Relaxed structures: P6322 Ni3N(11-21) on Pnma InSbS3(001)

2 cells of Ni3N(11-21) on 2 of InSbS3(001), with [1-100] along [010]; the film is strained by −3.1% and −3.3% in the plane and +3.3% along its normal. The learned potential PET-MAD placed the film on the substrate, for up to three pairs of terminations. DFT then relaxed up to 6 Å on each side of the interface, with the rest of the substrate held and the rest of the film rigid, and the same atoms of each slab alone.

The interface (12 In, 24 N, 72 Ni, 36 S and 12 Sb atoms), relaxed in r2SCAN+rVV10:
156
Lattice="7.6539 0 0 0 9.3148 0 0 0 44.8" pbc="T T F"
S 2.871 7.647 6.556
S 6.698 7.647 6.556
Sb 0.962 9.114 7.487
Sb 4.789 9.114 7.487
S 0.959 4.524 7.681
S 4.786 4.524 7.681
In 2.874 5.961 8.569
In 6.701 5.961 8.569
S 2.869 1.451 9.123
S 6.696 1.451 9.123
S 0.961 7.773 9.545
S 4.788 7.773 9.545
In 0.961 3.293 9.903
In 4.788 3.293 9.903
S 2.876 4.712 10.841
S 6.703 4.712 10.841
Sb 2.871 0.223 11.309
Sb 6.698 0.223 11.309
S 0.957 1.771 12.047
S 4.784 1.771 12.047
S 0.957 6.428 13.205
S 4.784 6.428 13.205
Sb 2.87 4.899 13.987
Sb 6.697 4.899 13.987
S 2.87 0.031 14.402
S 6.697 0.031 14.402
In 0.957 7.915 15.358
In 4.784 7.915 15.358
S 0.957 3.176 15.736
S 4.784 3.176 15.736
S 2.87 6.138 16.183
S 6.697 6.138 16.183
In 2.87 1.4 16.561
In 6.697 1.4 16.561
S 0.957 9.284 17.517
S 4.784 9.284 17.517
Sb 0.957 4.416 17.931
Sb 4.784 4.416 17.931
S 2.87 2.887 18.713
S 6.697 2.887 18.713
S 2.87 7.544 19.871
S 6.697 7.544 19.871
Sb 4.76 9.033 20.579
Sb 0.904 9.113 20.673
S 4.698 4.612 21.144
S 1.019 4.546 21.275
In 6.699 5.999 21.994
In 2.835 6.087 22.161
S 6.885 1.428 22.431
S 2.938 1.579 22.596
S 0.928 7.789 22.795
S 4.793 7.754 22.753
In 5.051 2.952 23.015
In 0.906 3.194 23.476
S 6.508 4.719 24.229
Sb 2.938 9.158 24.431
S 2.443 4.969 24.795
S 0.913 1.298 25.345
Sb 6.511 7.938 25.373
S 4.874 2.172 25.58
Ni 4.762 0.208 26.35
Ni 6.166 5.159 26.436
Ni 1.194 5.022 26.71
Ni 3.636 5.036 26.697
Ni 2.336 0.409 26.964
Ni 7.276 0.424 26.98
N 7.462 3.924 27.038
Ni 1.044 2.544 27.189
Ni 6.173 2.667 27.218
Ni 4.918 7.204 27.187
N 3.548 8.377 27.172
Ni 3.629 2.568 27.251
Ni 2.363 7.079 27.342
Ni 7.612 7.088 27.354
N 4.947 5.498 27.891
N 1.001 0.94 28.161
Ni 2.346 4.017 28.854
Ni 4.956 3.98 28.927
Ni 7.478 4 28.869
Ni 6.173 8.642 28.904
Ni 1.107 8.627 28.981
Ni 3.595 8.63 28.979
N 3.622 2.731 29.093
Ni 4.958 1.48 29.209
Ni 6.16 6.089 29.245
N 7.451 7.36 29.179
Ni 2.333 1.464 29.345
Ni 7.404 1.528 29.337
Ni 1.146 6.124 29.293
Ni 3.671 6.123 29.265
N 1.099 4.499 30.141
N 4.904 9.207 30.137
Ni 1.138 2.907 31.039
Ni 3.643 2.914 30.978
Ni 6.168 2.945 30.967
Ni 7.441 7.541 31.027
Ni 2.36 7.584 30.997
Ni 4.959 7.575 31.008
N 7.456 1.673 31.207
N 3.658 6.311 31.153
Ni 1.126 0.41 31.336
Ni 4.983 5.07 31.306
Ni 3.629 0.432 31.368
Ni 6.173 0.39 31.384
Ni 2.37 5.041 31.37
Ni 7.469 5.07 31.363
N 4.904 3.462 32.223
N 1.077 8.12 32.223
Ni 2.352 1.872 33.046
Ni 6.179 6.529 33.046
Ni 4.965 1.85 33.108
Ni 7.446 1.827 33.068
Ni 1.138 6.507 33.108
Ni 3.619 6.485 33.068
N 3.642 0.593 33.248
N 7.469 5.251 33.248
Ni 1.142 3.997 33.386
Ni 3.627 4.021 33.438
Ni 4.969 8.654 33.386
Ni 7.454 8.678 33.438
Ni 6.183 3.97 33.467
Ni 2.356 8.627 33.467
N 1.063 2.389 34.286
N 4.89 7.046 34.286
Ni 3.637 0.751 35.111
Ni 6.184 0.806 35.086
Ni 7.464 5.409 35.111
Ni 2.357 5.463 35.086
Ni 1.162 0.779 35.183
Ni 4.989 5.436 35.183
N 3.654 4.192 35.319
N 7.481 8.85 35.319
Ni 2.343 2.93 35.502
Ni 4.983 2.94 35.461
Ni 7.466 2.96 35.527
Ni 1.157 7.597 35.461
Ni 3.639 7.617 35.527
Ni 6.17 7.587 35.502
N 4.905 1.313 36.395
N 1.078 5.97 36.395
Ni 3.639 4.316 37.221
Ni 7.466 8.973 37.221
Ni 1.147 4.365 37.252
Ni 6.195 4.387 37.304
Ni 2.369 9.045 37.304
Ni 4.974 9.022 37.252
Ni 3.542 1.922 37.374
Ni 7.369 6.58 37.374
Ni 6.249 1.85 37.473
N 7.516 3.123 37.451
Ni 2.422 6.508 37.473
N 3.689 7.781 37.451
Ni 1.131 1.833 37.576
Ni 4.958 6.49 37.576
N 1.035 0.255 38.317
N 4.862 4.912 38.317

The strained slab of P6322 Ni3N(11-21) alone (24 N and 72 Ni atoms), relaxed in r2SCAN+rVV10:
96
Lattice="7.6539 0 0 0 9.3148 0 0 0 25.6" pbc="T T F"
Ni 2.453 0.373 7.11
N 7.523 3.74 7.059
Ni 6.28 5.031 7.11
N 3.696 8.397 7.059
Ni 7.331 0.269 7.207
Ni 4.944 0.364 7.178
Ni 3.504 4.926 7.207
Ni 1.117 5.021 7.178
Ni 1.165 2.52 7.325
Ni 4.992 7.177 7.325
Ni 6.251 2.489 7.444
Ni 2.424 7.146 7.444
Ni 3.729 2.491 7.484
Ni 7.556 7.148 7.484
N 1.059 0.899 8.137
N 4.886 5.556 8.137
Ni 2.36 3.942 9.106
Ni 4.994 3.948 9.114
Ni 7.46 3.934 9.096
Ni 1.167 8.605 9.114
Ni 3.633 8.591 9.096
Ni 6.187 8.599 9.106
N 3.677 2.683 9.283
N 7.504 7.341 9.283
Ni 5.021 1.441 9.406
Ni 1.194 6.099 9.406
Ni 2.37 1.424 9.461
Ni 7.494 1.476 9.472
Ni 3.667 6.134 9.472
Ni 6.197 6.081 9.461
N 1.064 4.48 10.312
N 4.891 9.137 10.312
Ni 6.202 2.906 11.149
Ni 2.375 7.563 11.149
Ni 1.161 2.872 11.204
Ni 3.655 2.867 11.165
Ni 4.988 7.53 11.204
Ni 7.482 7.524 11.165
N 7.492 1.623 11.349
N 3.665 6.28 11.349
Ni 1.161 0.374 11.479
Ni 3.641 0.395 11.542
Ni 6.188 0.363 11.538
Ni 2.361 5.021 11.538
Ni 4.988 5.031 11.479
Ni 7.468 5.052 11.542
N 4.921 3.431 12.392
N 1.094 8.088 12.392
Ni 2.369 1.84 13.214
Ni 7.463 1.796 13.236
Ni 3.636 6.453 13.236
Ni 6.196 6.497 13.214
Ni 4.982 1.818 13.276
Ni 1.155 6.475 13.276
N 3.659 0.561 13.416
N 7.486 5.219 13.416
Ni 6.2 3.938 13.636
Ni 1.159 3.965 13.555
Ni 3.643 3.989 13.606
Ni 2.373 8.595 13.636
Ni 4.986 8.622 13.555
Ni 7.47 8.646 13.606
N 1.08 2.357 14.454
N 4.907 7.014 14.454
Ni 3.654 0.72 15.279
Ni 6.201 0.774 15.254
Ni 2.374 5.431 15.254
Ni 7.481 5.377 15.279
Ni 1.179 0.747 15.351
Ni 5.006 5.404 15.351
N 3.671 4.16 15.488
N 7.498 8.818 15.488
Ni 5 2.908 15.629
Ni 1.173 7.565 15.629
Ni 2.36 2.898 15.67
Ni 7.483 2.928 15.696
Ni 3.656 7.585 15.696
Ni 6.187 7.556 15.67
N 4.921 1.281 16.563
N 1.094 5.938 16.563
Ni 1.164 4.333 17.42
Ni 3.656 4.284 17.389
Ni 7.483 8.941 17.389
Ni 4.991 8.991 17.42
Ni 3.559 1.89 17.542
Ni 6.212 4.355 17.473
Ni 7.386 6.548 17.542
Ni 2.385 9.013 17.473
Ni 6.266 1.818 17.641
N 7.533 3.091 17.619
Ni 2.439 6.476 17.641
N 3.706 7.749 17.619
Ni 1.148 1.801 17.744
Ni 4.975 6.458 17.744
N 1.051 0.223 18.485
N 4.878 4.88 18.485

The interface (12 In, 24 N, 72 Ni, 36 S and 12 Sb atoms), relaxed in r2SCAN+rVV10:
156
Lattice="7.6539 0 0 0 9.3148 0 0 0 44.8" pbc="T T F"
S 2.871 7.647 6.816
S 6.698 7.647 6.816
Sb 0.962 9.114 7.747
Sb 4.789 9.114 7.747
S 0.959 4.524 7.941
S 4.786 4.524 7.941
In 2.874 5.961 8.829
In 6.701 5.961 8.829
S 2.869 1.451 9.383
S 6.696 1.451 9.383
S 0.961 7.773 9.805
S 4.788 7.773 9.805
In 0.961 3.293 10.163
In 4.788 3.293 10.163
S 2.876 4.712 11.101
S 6.703 4.712 11.101
Sb 2.871 0.223 11.569
Sb 6.698 0.223 11.569
S 0.957 1.771 12.307
S 4.784 1.771 12.307
S 0.957 6.428 13.465
S 4.784 6.428 13.465
Sb 2.87 4.899 14.247
Sb 6.697 4.899 14.247
S 2.87 0.031 14.662
S 6.697 0.031 14.662
In 0.957 7.915 15.618
In 4.784 7.915 15.618
S 0.957 3.176 15.996
S 4.784 3.176 15.996
S 2.87 6.138 16.443
S 6.697 6.138 16.443
In 2.87 1.4 16.821
In 6.697 1.4 16.821
S 0.957 9.284 17.777
S 4.784 9.284 17.777
Sb 0.957 4.416 18.191
Sb 4.784 4.416 18.191
S 2.87 2.887 18.973
S 6.697 2.887 18.973
S 2.87 7.544 20.131
S 6.697 7.544 20.131
Sb 4.758 8.979 20.588
S 1.074 4.53 21.475
Sb 0.831 0.372 21.561
S 4.874 4.403 21.965
In 6.814 6.03 22.147
In 2.953 6.11 22.187
S 2.861 1.527 22.792
S 4.783 7.888 23.012
S 0.977 7.788 23.136
S 7.041 1.613 23.161
In 1.084 3.363 23.764
In 4.811 3.839 24.495
Sb 3.16 9.095 24.537
S 2.684 5.25 24.707
S 6.999 5.086 24.858
S 4.982 1.327 25.421
Sb 6.655 7.911 25.623
S 2.078 2.477 26.271
N 0.727 8.737 26.567
N 4.741 4.122 26.724
Ni 2.103 5.659 26.989
Ni 7.233 5.691 27.058
Ni 3.427 1.07 27.29
Ni 5.962 0.978 27.366
Ni 0.844 1.051 27.388
Ni 4.72 5.702 27.487
N 3.382 6.918 27.546
Ni 2.104 8.164 27.63
N 7.158 2.298 27.697
Ni 3.385 3.548 27.743
Ni 0.834 3.558 27.714
Ni 4.724 8.148 27.657
Ni 5.965 3.606 27.872
Ni 7.307 8.192 27.955
N 0.888 5.287 28.395
N 4.622 0.454 28.556
Ni 2.113 2.076 29.442
Ni 3.385 6.794 29.415
Ni 4.687 2.079 29.468
Ni 7.195 2.109 29.511
Ni 5.949 6.711 29.453
Ni 0.921 6.761 29.479
N 3.387 3.353 29.692
Ni 2.113 4.651 29.73
Ni 4.716 4.59 29.827
Ni 7.297 4.616 29.779
N 7.217 7.994 29.772
Ni 3.367 9.232 29.798
Ni 0.9 9.265 29.839
Ni 5.91 9.275 29.825
N 0.85 1.565 30.701
N 4.647 6.221 30.668
Ni 3.402 3.193 31.542
Ni 5.963 3.167 31.512
Ni 2.132 7.814 31.516
Ni 0.923 3.188 31.565
Ni 4.724 7.827 31.567
Ni 7.214 7.848 31.59
N 7.26 4.444 31.664
N 3.422 9.088 31.702
Ni 0.93 5.683 31.837
Ni 2.141 1.045 31.916
Ni 4.747 1.021 31.851
Ni 7.229 1.017 31.917
Ni 3.399 5.656 31.9
Ni 5.959 5.696 31.892
N 4.687 2.625 32.76
N 0.86 7.282 32.76
Ni 2.136 4.216 33.58
Ni 7.229 4.262 33.604
Ni 3.402 8.919 33.604
Ni 5.963 8.874 33.58
Ni 4.75 4.235 33.65
Ni 0.923 8.893 33.65
N 7.255 0.835 33.783
N 3.428 5.492 33.783
Ni 0.929 2.088 33.921
Ni 4.755 6.745 33.921
Ni 3.412 2.065 33.973
Ni 5.969 2.118 34.002
Ni 7.239 6.723 33.973
Ni 2.142 6.776 34.002
N 0.848 3.693 34.817
N 4.675 8.351 34.817
Ni 2.132 0.626 35.63
Ni 7.25 0.678 35.646
Ni 3.423 5.335 35.646
Ni 5.959 5.283 35.63
Ni 4.784 0.652 35.717
Ni 0.957 5.309 35.717
N 3.439 1.887 35.862
N 7.266 6.544 35.862
Ni 7.242 3.133 36.042
Ni 2.128 3.152 36.039
Ni 4.759 3.154 36.007
Ni 0.932 7.811 36.007
Ni 3.416 7.79 36.042
Ni 5.955 7.81 36.039
N 0.841 0.123 36.957
N 4.668 4.78 36.957
Ni 3.487 1.703 37.67
Ni 6.007 1.696 37.681
Ni 2.18 6.353 37.681
Ni 7.314 6.36 37.67
Ni 0.943 1.733 37.804
Ni 4.77 6.39 37.804
Ni 3.291 4.15 37.913
Ni 7.118 8.807 37.913
N 7.287 2.958 38.024
Ni 0.9 4.242 37.961
Ni 6.03 4.233 38.007
N 3.461 7.615 38.024
Ni 2.203 8.89 38.007
Ni 4.727 8.899 37.961

The strained slab of P6322 Ni3N(11-21) alone (24 N and 72 Ni atoms), relaxed in r2SCAN+rVV10:
96
Lattice="7.6539 0 0 0 9.3148 0 0 0 25.6" pbc="T T F"
N 4.621 4.087 7.126
N 0.794 8.745 7.126
Ni 0.911 1.001 7.847
Ni 4.738 5.658 7.847
Ni 6.016 1.036 7.944
N 7.308 2.292 7.942
Ni 2.189 5.694 7.944
N 3.481 6.95 7.942
Ni 3.322 1.107 8.036
Ni 7.149 5.764 8.036
Ni 5.988 3.554 8.071
Ni 2.161 8.212 8.071
Ni 0.913 3.536 8.211
Ni 3.401 3.499 8.212
Ni 4.74 8.194 8.211
Ni 7.228 8.156 8.212
N 4.672 0.502 9.015
N 0.845 5.159 9.015
Ni 2.121 2.101 9.927
Ni 4.769 2.133 9.942
Ni 7.234 2.137 9.892
Ni 0.942 6.791 9.942
Ni 3.407 6.795 9.892
Ni 5.948 6.758 9.927
N 3.427 3.365 10.116
N 7.254 8.023 10.116
Ni 4.748 4.618 10.228
Ni 0.921 9.276 10.228
Ni 2.13 4.633 10.312
Ni 7.232 4.583 10.303
Ni 3.405 9.24 10.303
Ni 5.956 9.291 10.312
N 0.825 1.568 11.131
N 4.652 6.226 11.131
Ni 0.916 3.178 12.03
Ni 3.412 3.186 11.99
Ni 5.962 3.155 11.977
Ni 2.135 7.812 11.977
Ni 4.743 7.835 12.03
Ni 7.239 7.843 11.99
N 7.25 4.432 12.169
N 3.423 9.089 12.169
Ni 4.744 1.026 12.313
Ni 0.917 5.684 12.313
Ni 2.124 1.04 12.364
Ni 7.23 1.003 12.361
Ni 3.403 5.66 12.361
Ni 5.951 5.697 12.364
N 4.682 2.628 13.218
N 0.855 7.286 13.218
Ni 2.13 4.22 14.038
Ni 5.957 8.877 14.038
Ni 4.744 4.239 14.109
Ni 7.224 4.266 14.062
Ni 0.917 8.896 14.109
Ni 3.397 8.923 14.062
N 7.249 0.839 14.242
N 3.422 5.496 14.242
Ni 0.923 2.091 14.379
Ni 3.407 2.069 14.432
Ni 4.75 6.749 14.379
Ni 7.234 6.726 14.432
Ni 5.964 2.122 14.46
Ni 2.137 6.779 14.46
N 0.842 3.697 15.275
N 4.669 8.354 15.275
Ni 2.127 0.63 16.089
Ni 7.244 0.681 16.104
Ni 3.417 5.339 16.104
Ni 5.954 5.287 16.089
Ni 4.779 0.656 16.176
Ni 0.952 5.313 16.176
N 3.434 1.891 16.32
N 7.261 6.548 16.32
Ni 7.237 3.136 16.501
Ni 2.122 3.156 16.497
Ni 4.753 3.157 16.465
Ni 0.926 7.815 16.465
Ni 3.41 7.794 16.501
Ni 5.949 7.813 16.497
N 0.835 0.127 17.415
N 4.662 4.784 17.415
Ni 3.481 1.706 18.129
Ni 6.001 1.7 18.139
Ni 2.174 6.357 18.139
Ni 7.308 6.364 18.129
Ni 0.937 1.737 18.262
Ni 4.764 6.394 18.262
Ni 0.894 4.245 18.419
Ni 3.285 4.154 18.371
Ni 7.112 8.811 18.371
Ni 4.721 8.902 18.419
N 7.282 2.961 18.483
Ni 6.025 4.237 18.465
N 3.455 7.619 18.483
Ni 2.198 8.894 18.465
